Relaxed structures from a DFT study of CH3CH2CH2 adsorbed on Co(0001)

They can include metastable forms and reference structures, such as a clean host or a free molecule. Learned potentials proposed many of the starting structures, and made any amorphous part.

A slab (C3Co64H7, net moment 104 μB), relaxed in rev-vdW-DF2 with the first 32 atoms held:
74
Lattice="9.913 0 0 -4.9565 8.5849 0 0 0 25" pbc="T T F"
Co 0 1.431 6
Co 2.478 1.431 6
Co 4.957 1.431 6
Co 7.435 1.431 6
Co -1.239 3.577 6
Co 1.239 3.577 6
Co 3.717 3.577 6
Co 6.196 3.577 6
Co -2.478 5.723 6
Co 0 5.723 6
Co 2.478 5.723 6
Co 4.957 5.723 6
Co -3.717 7.87 6
Co -1.239 7.87 6
Co 1.239 7.87 6
Co 3.717 7.87 6
Co 1.239 0.715 8.001
Co 3.717 0.715 8.001
Co 6.196 0.715 8.001
Co 8.674 0.715 8.001
Co 0 2.862 8.001
Co 2.478 2.862 8.001
Co 4.957 2.862 8.001
Co 7.435 2.862 8.001
Co -1.239 5.008 8.001
Co 1.239 5.008 8.001
Co 3.717 5.008 8.001
Co 6.196 5.008 8.001
Co -2.478 7.154 8.001
Co 0 7.154 8.001
Co 2.478 7.154 8.001
Co 4.957 7.154 8.001
Co 0.009 1.425 10.031
Co 2.485 1.427 10.035
Co 4.971 1.423 10.039
Co 7.435 1.422 10.044
Co -1.229 3.572 10.037
Co 1.249 3.572 10.031
Co 3.727 3.57 10.036
Co 6.206 3.572 10.034
Co -2.469 5.717 10.034
Co 0.008 5.728 10.045
Co 4.969 5.716 10.028
Co -3.706 7.865 10.036
Co -1.225 7.861 10.04
Co 2.487 5.733 10.056
Co 1.253 7.862 10.067
Co 3.713 7.858 10.056
Co 1.245 0.709 11.978
Co 3.696 0.728 11.954
Co 6.207 0.729 12.023
Co 8.711 0.734 11.961
Co 0.006 2.859 11.977
Co 2.486 2.86 11.979
Co 4.966 2.86 11.971
Co 7.443 2.863 11.972
Co -1.235 5.001 11.973
Co 1.243 4.967 11.961
Co 3.735 4.99 11.961
Co 6.206 5.002 11.977
Co -2.471 7.147 11.971
Co -0.004 7.138 12.026
Co 4.982 7.147 11.959
Co 2.489 7.148 12.12
C 1.172 7.912 13.644
H 3.123 6.775 13.787
H 6.022 0.413 13.938
H 0.184 7.45 13.94
C 2.311 7.28 14.446
H 8.401 0.527 14.733
H 1.931 6.418 15.017
C 3.066 8.266 15.332
H 3.927 7.786 15.818
H 7.357 0.084 16.111

A slab (C3Co64H7, net moment 103.8 μB), relaxed in rev-vdW-DF2 with the first 32 atoms held:
74
Lattice="9.913 0 0 -4.9565 8.5849 0 0 0 25" pbc="T T F"
Co 0 1.431 6
Co 2.478 1.431 6
Co 4.957 1.431 6
Co 7.435 1.431 6
Co -1.239 3.577 6
Co 1.239 3.577 6
Co 3.717 3.577 6
Co 6.196 3.577 6
Co -2.478 5.723 6
Co 0 5.723 6
Co 2.478 5.723 6
Co 4.957 5.723 6
Co -3.717 7.87 6
Co -1.239 7.87 6
Co 1.239 7.87 6
Co 3.717 7.87 6
Co 1.239 0.715 8.001
Co 3.717 0.715 8.001
Co 6.196 0.715 8.001
Co 8.674 0.715 8.001
Co 0 2.862 8.001
Co 2.478 2.862 8.001
Co 4.957 2.862 8.001
Co 7.435 2.862 8.001
Co -1.239 5.008 8.001
Co 1.239 5.008 8.001
Co 3.717 5.008 8.001
Co 6.196 5.008 8.001
Co -2.478 7.154 8.001
Co 0 7.154 8.001
Co 2.478 7.154 8.001
Co 4.957 7.154 8.001
Co 2.486 1.428 10.031
Co 4.964 1.428 10.033
Co -1.231 3.576 10.027
Co 1.248 3.573 10.035
Co 3.725 3.571 10.033
Co 6.203 3.572 10.037
Co -2.469 5.719 10.034
Co 0.007 5.719 10.034
Co 2.485 5.728 10.039
Co 4.966 5.724 10.039
Co -3.714 7.86 10.044
Co -1.231 7.866 10.037
Co 1.253 7.861 10.044
Co -0.006 1.416 10.056
Co 7.454 1.418 10.056
Co 3.726 7.871 10.065
Co 1.28 0.728 11.961
Co 3.723 0.711 11.978
Co 6.165 0.729 11.962
Co 0.014 2.873 11.958
Co 2.482 2.86 11.977
Co 4.965 2.859 11.979
Co 7.434 2.873 11.96
Co -1.232 5.007 11.975
Co 1.243 5.007 11.971
Co 3.723 4.974 11.952
Co 6.206 5.007 11.972
Co -2.466 7.149 11.973
Co 2.466 7.15 12.024
Co 4.981 7.147 12.021
Co 0.002 7.15 11.973
Co 8.677 0.716 12.12
C 3.727 7.776 13.639
H 8.664 1.448 13.793
H 2.834 7.15 13.933
H 4.614 7.137 13.931
C 8.704 0.49 14.448
H 0.944 0.564 14.729
H 7.768 0.584 15.022
C 0.024 0.651 15.331
H 0.035 1.633 15.823
H 5.004 8.454 16.105

A slab (C3Co64H7, net moment 103.7 μB), relaxed in rev-vdW-DF2 with the first 32 atoms held:
74
Lattice="9.913 0 0 -4.9565 8.5849 0 0 0 25" pbc="T T F"
Co 0 1.431 6
Co 2.478 1.431 6
Co 4.957 1.431 6
Co 7.435 1.431 6
Co -1.239 3.577 6
Co 1.239 3.577 6
Co 3.717 3.577 6
Co 6.196 3.577 6
Co -2.478 5.723 6
Co 0 5.723 6
Co 2.478 5.723 6
Co 4.957 5.723 6
Co -3.717 7.87 6
Co -1.239 7.87 6
Co 1.239 7.87 6
Co 3.717 7.87 6
Co 1.239 0.715 8.001
Co 3.717 0.715 8.001
Co 6.196 0.715 8.001
Co 8.674 0.715 8.001
Co 0 2.862 8.001
Co 2.478 2.862 8.001
Co 4.957 2.862 8.001
Co 7.435 2.862 8.001
Co -1.239 5.008 8.001
Co 1.239 5.008 8.001
Co 3.717 5.008 8.001
Co 6.196 5.008 8.001
Co -2.478 7.154 8.001
Co 0 7.154 8.001
Co 2.478 7.154 8.001
Co 4.957 7.154 8.001
Co 0.004 1.426 10.028
Co 2.49 1.427 10.028
Co 4.966 1.425 10.036
Co 7.442 1.423 10.036
Co -1.23 3.573 10.027
Co 1.248 3.572 10.035
Co 3.725 3.574 10.027
Co 6.205 3.586 10.05
Co 0.01 5.721 10.03
Co 2.486 5.722 10.031
Co -1.236 7.859 10.04
Co 1.248 7.866 10.04
Co 3.729 7.86 10.043
Co -2.482 5.717 10.07
Co 4.976 5.718 10.069
Co -3.709 7.862 10.053
Co 3.723 0.714 11.969
Co 6.201 0.71 11.98
Co 8.68 0.714 11.972
Co 1.245 0.751 11.952
Co 4.954 2.845 11.961
Co 7.451 2.843 11.96
Co 0.006 2.859 11.974
Co 2.486 2.858 11.973
Co -1.193 4.988 11.959
Co 1.246 5.003 11.976
Co 3.684 4.988 11.959
Co 0.012 7.149 11.973
Co 2.479 7.148 11.977
Co -2.462 7.16 12.022
Co 4.953 7.157 12.024
Co 6.201 5.006 12.111
C -3.706 6.513 13.636
H 6.191 4.257 13.782
H 5.311 7.135 13.934
H -2.82 7.15 13.933
C 6.234 5.211 14.441
H -1.524 5.134 14.705
H 5.301 5.112 15.02
C -2.44 5.048 15.314
H 7.487 4.066 15.806
H -2.41 5.83 16.088

A slab (C3Co64H7, net moment 103.9 μB), relaxed in rev-vdW-DF2 with the first 32 atoms held:
74
Lattice="9.913 0 0 -4.9565 8.5849 0 0 0 25" pbc="T T F"
Co 0 1.431 6
Co 2.478 1.431 6
Co 4.957 1.431 6
Co 7.435 1.431 6
Co -1.239 3.577 6
Co 1.239 3.577 6
Co 3.717 3.577 6
Co 6.196 3.577 6
Co -2.478 5.723 6
Co 0 5.723 6
Co 2.478 5.723 6
Co 4.957 5.723 6
Co -3.717 7.87 6
Co -1.239 7.87 6
Co 1.239 7.87 6
Co 3.717 7.87 6
Co 1.239 0.715 8.001
Co 3.717 0.715 8.001
Co 6.196 0.715 8.001
Co 8.674 0.715 8.001
Co 0 2.862 8.001
Co 2.478 2.862 8.001
Co 4.957 2.862 8.001
Co 7.435 2.862 8.001
Co -1.239 5.008 8.001
Co 1.239 5.008 8.001
Co 3.717 5.008 8.001
Co 6.196 5.008 8.001
Co -2.478 7.154 8.001
Co 0 7.154 8.001
Co 2.478 7.154 8.001
Co 4.957 7.154 8.001
Co 0.007 1.425 10.035
Co 2.486 1.425 10.039
Co 4.965 1.427 10.038
Co 7.443 1.426 10.037
Co -1.23 3.581 10.044
Co 1.249 3.577 10.045
Co 3.726 3.571 10.038
Co 6.204 3.572 10.033
Co -2.464 5.715 10.045
Co 2.482 5.712 10.042
Co 4.965 5.718 10.037
Co -3.711 7.865 10.037
Co -1.226 7.862 10.046
Co 1.238 7.862 10.043
Co 3.726 7.865 10.034
Co 0.009 5.72 10.058
Co 1.246 0.713 11.982
Co 3.723 0.718 11.976
Co 6.201 0.715 11.975
Co 8.676 0.714 11.98
Co 0.002 2.829 11.967
Co 2.49 2.854 11.977
Co 4.966 2.859 11.979
Co 7.443 2.862 11.969
Co -1.218 5.014 12.044
Co 1.248 4.983 12.029
Co 3.726 5 11.975
Co 6.206 5.003 11.969
Co 4.962 7.147 11.981
Co -2.5 7.162 11.968
Co -0.011 7.163 12.03
Co 2.508 7.163 11.956
C 0.001 5.712 13.651
H 1.039 5.29 13.873
H 0.147 6.821 13.877
H -1.012 4.088 14.692
H -1.917 5.605 14.681
C -0.904 5.181 14.786
C -0.335 5.532 16.165
H 0.666 5.094 16.3
H -0.248 6.623 16.288
H -0.985 5.15 16.965

A slab (C3Co64H7, net moment 104 μB), relaxed in rev-vdW-DF2 with the first 32 atoms held:
74
Lattice="9.913 0 0 -4.9565 8.5849 0 0 0 25" pbc="T T F"
Co 0 1.431 6
Co 2.478 1.431 6
Co 4.957 1.431 6
Co 7.435 1.431 6
Co -1.239 3.577 6
Co 1.239 3.577 6
Co 3.717 3.577 6
Co 6.196 3.577 6
Co -2.478 5.723 6
Co 0 5.723 6
Co 2.478 5.723 6
Co 4.957 5.723 6
Co -3.717 7.87 6
Co -1.239 7.87 6
Co 1.239 7.87 6
Co 3.717 7.87 6
Co 1.239 0.715 8.001
Co 3.717 0.715 8.001
Co 6.196 0.715 8.001
Co 8.674 0.715 8.001
Co 0 2.862 8.001
Co 2.478 2.862 8.001
Co 4.957 2.862 8.001
Co 7.435 2.862 8.001
Co -1.239 5.008 8.001
Co 1.239 5.008 8.001
Co 3.717 5.008 8.001
Co 6.196 5.008 8.001
Co -2.478 7.154 8.001
Co 0 7.154 8.001
Co 2.478 7.154 8.001
Co 4.957 7.154 8.001
Co 4.968 1.426 10.036
Co 7.449 1.422 10.04
Co -1.225 3.569 10.039
Co 1.24 3.568 10.044
Co 3.727 3.571 10.031
Co 6.203 3.573 10.035
Co -2.469 5.717 10.036
Co 0.011 5.719 10.034
Co 2.488 5.718 10.037
Co 4.966 5.718 10.031
Co -1.227 7.862 10.028
Co 1.249 7.863 10.035
Co 3.726 7.874 10.045
Co 0.014 1.423 10.067
Co 2.474 1.419 10.056
Co -3.709 7.879 10.056
Co 3.744 0.708 11.959
Co 6.204 0.708 11.972
Co 8.671 0.699 12.026
Co 0.012 2.875 12.023
Co 2.516 2.88 11.961
Co 4.963 2.855 11.978
Co 7.414 2.874 11.954
Co -1.229 5.006 11.971
Co 1.248 5.009 11.972
Co 3.724 5.005 11.977
Co 6.204 5.006 11.979
Co -2.46 7.136 11.961
Co 0.011 7.148 11.977
Co 2.483 7.147 11.974
Co 4.96 7.113 11.961
Co 1.25 0.709 12.119
C -0.065 1.473 13.643
H 1.884 0.331 13.785
H 8.86 1.012 13.94
H -0.17 2.559 13.938
C 1.074 0.84 14.445
H 2.212 2.669 14.727
H -4.264 8.564 15.017
C 1.833 1.825 15.328
H 2.693 1.344 15.814
H 1.169 2.231 16.108
